Relaxed point defects in SiO2 (Pm-3m)

Each is one defect in a periodic cell, named by the atoms that it adds and removes. Nearby atoms may have rearranged, and its site needn't be the most stable one. Unless it was free, the lattice is the bulk crystal's, which may come from another functional.

P in place of one Si atom (O48PSi23, charge +1), relaxed in HSE06:
72
Lattice="11.9094 0 0 0 11.9094 0 0 0 11.9094" pbc="T T T"
O 2.559 5.94 0.001
O 9.356 5.939 0.004
Si 2.184 7.504 0.026
Si 9.729 7.505 0.027
O 3.518 8.383 0.037
O 8.394 8.381 0.036
O 5.956 9.339 0.002
Si 4.393 9.722 0.009
Si 7.52 9.721 0.008
O 4.068 1.331 1.298
O 7.845 1.331 1.296
O 1.319 4.008 1.321
O 10.589 4.005 1.326
O 4.056 10.599 1.329
O 7.857 10.599 1.328
O 1.319 7.795 1.363
O 10.593 7.798 1.365
Si 4.404 0.02 2.167
Si 7.509 0.02 2.166
Si 0.001 4.362 2.162
Si 0.001 7.461 2.226
O 5.956 0.014 2.602
O 0 5.888 2.653
O 3.482 0.075 3.487
O 8.431 0.076 3.486
O 0.003 3.405 3.532
O 0.002 8.349 3.561
O 1.298 10.608 4.031
O 10.615 10.607 4.031
O 1.25 1.341 4.097
O 10.665 1.34 4.094
P 0.003 2.163 4.4
Si 0.002 9.703 4.401
Si 2.192 11.884 4.395
Si 9.721 11.884 4.393
O 2.573 0.015 5.941
O 9.341 0.018 5.94
O 0 2.595 5.864
O 0.002 9.355 5.966
Si 2.195 0.011 7.513
Si 9.717 0.011 7.512
Si 0.001 2.211 7.505
Si 0.002 9.74 7.533
O 1.327 1.358 7.775
O 10.585 1.358 7.778
O 1.313 10.624 7.861
O 10.599 10.624 7.86
O 0.001 3.574 8.323
O 3.529 0.011 8.378
O 8.383 0.01 8.376
O 0.001 8.413 8.415
O 0.001 5.973 9.341
O 5.956 11.889 9.337
Si 0.002 4.411 9.71
Si 4.396 11.898 9.728
Si 7.517 11.897 9.727
Si 0.002 7.534 9.754
O 4.041 1.316 10.575
O 7.872 1.315 10.573
O 1.312 4.032 10.576
O 10.607 4.031 10.582
O 1.316 7.874 10.626
O 10.598 7.875 10.627
O 4.035 10.585 10.598
O 7.877 10.585 10.597
Si 4.401 2.19 11.881
Si 7.512 2.19 11.879
O 5.957 2.588 11.871
O 3.524 3.524 11.895
O 8.39 3.524 11.892
Si 2.183 4.381 11.894
Si 9.731 4.38 11.896

P in place of one Si atom (O48PSi23, atomic moments summing to 0.6 μB), relaxed in HSE06:
72
Lattice="11.9094 0 0 0 11.9094 0 0 0 11.9094" pbc="T T T"
O 2.614 5.976 0.023
Si 9.741 7.515 0.034
O 8.418 8.419 0.004
O 8.475 3.489 0.076
Si 9.791 4.393 0.129
O 9.354 5.95 0.132
Si 7.501 9.732 0.066
O 7.714 1.236 1.222
O 1.283 4.018 1.201
O 1.336 7.949 1.231
O 4.202 1.338 1.278
O 10.625 7.921 1.325
O 4.134 10.616 1.314
O 10.603 4.026 1.485
O 7.762 10.519 1.456
Si 0.064 7.559 2.141
Si 4.421 0.032 2.2
Si 7.486 0.004 2.233
Si 0.091 4.411 2.217
O 0.103 5.994 2.494
O 5.948 0.013 2.756
O 3.388 0.078 3.427
O 8.528 0.179 3.449
O 0.129 8.38 3.508
O 0.313 3.677 3.641
O 10.404 10.337 4.042
O 1.129 10.758 3.984
O 1.28 1.496 4.094
Si 2.083 0.09 4.356
P 11.81 2.241 4.358
Si 11.863 9.713 4.371
Si 9.69 11.718 4.497
O 10.903 0.866 4.679
O 2.553 0.002 5.898
O 0.009 2.763 5.856
O 0.049 9.338 5.934
O 9.043 11.599 5.974
Si 11.803 2.189 7.393
Si 9.657 11.85 7.45
Si 2.158 -0.001 7.464
Si 0.044 9.73 7.495
O 10.431 1.361 7.555
O 1.164 1.25 7.721
O 1.408 10.529 7.846
O 10.69 10.671 7.829
O 3.482 0.108 8.366
O 11.802 3.425 8.416
O 11.866 8.396 8.372
O 8.431 11.835 8.465
O 11.845 5.919 9.207
O 5.959 11.908 9.289
Si 4.396 0.059 9.687
Si 0.003 4.383 9.701
Si 11.88 7.465 9.672
Si 7.506 0.033 9.754
O 7.827 1.421 10.513
O 1.406 4.13 10.468
O 1.318 7.759 10.51
O 4.109 1.391 10.551
O 10.59 7.778 10.594
O 4.051 10.669 10.584
O 10.711 4.091 10.743
O 7.843 10.713 10.743
O 5.984 2.74 11.849
Si 2.201 4.421 11.849
Si 2.197 7.53 11.844
O 3.506 8.445 11.819
Si 4.453 2.245 11.877
Si 7.508 2.224 11.876
O 3.53 3.543 11.901
O 5.952 9.3 11.861
Si 4.408 9.764 11.875

P in place of one Si atom (O48PSi23, charge -1), relaxed in HSE06:
72
Lattice="11.9094 0 0 0 11.9094 0 0 0 11.9094" pbc="T T T"
Si 7.534 2.219 0.03
O 2.633 6.001 0.004
Si 9.745 7.518 0.027
O 8.414 8.421 0.011
O 8.517 3.477 0.128
Si 7.488 9.731 0.094
Si 9.833 4.396 0.17
O 9.363 5.952 0.174
O 1.322 4.015 1.166
O 1.38 8.023 1.201
O 7.724 1.233 1.289
O 4.21 1.345 1.266
O 10.668 7.97 1.271
O 4.133 10.629 1.298
O 10.665 4.042 1.506
O 7.734 10.512 1.486
Si 0.103 7.608 2.103
Si 4.401 0.041 2.211
Si 0.17 4.436 2.231
Si 7.496 11.899 2.303
O 0.17 6.038 2.371
O 5.931 0.016 2.778
O 3.346 0.085 3.414
O 8.536 0.117 3.516
O 0.156 8.381 3.492
O 0.454 3.793 3.661
O 1.098 10.751 3.935
O 1.249 1.534 4.067
O 10.294 10.164 4.067
Si 1.999 0.128 4.327
P 11.719 2.317 4.276
Si 11.828 9.719 4.36
Si 9.692 11.598 4.604
O 10.979 0.531 4.98
O 11.907 2.792 5.849
O 2.511 0.001 5.87
O 0.083 9.326 5.922
O 8.893 11.467 6.037
Si 11.756 2.176 7.339
Si 2.13 0.012 7.438
Si 9.642 11.837 7.429
Si 0.054 9.74 7.473
O 10.365 1.376 7.568
O 1.118 1.235 7.724
O 1.425 10.52 7.85
O 10.705 10.677 7.816
O 3.469 0.144 8.346
O 11.771 3.392 8.421
O 11.859 8.398 8.352
O 8.469 11.817 8.525
O 5.973 0.037 9.25
O 11.826 5.906 9.158
Si 11.852 7.449 9.637
Si 4.409 0.097 9.653
Si 11.907 4.372 9.677
Si 7.51 0.044 9.773
O 1.42 4.165 10.436
O 4.158 1.428 10.534
O 1.283 7.733 10.493
O 10.544 7.743 10.546
O 7.819 1.421 10.564
O 4.089 10.71 10.566
O 10.723 4.116 10.755
O 7.797 10.721 10.773
O 3.503 8.473 11.725
Si 2.219 4.44 11.819
Si 2.197 7.551 11.808
Si 4.478 2.265 11.878
O 6.013 2.764 11.899
O 3.566 3.576 11.862
O 5.943 9.277 11.878
Si 4.41 9.786 11.855
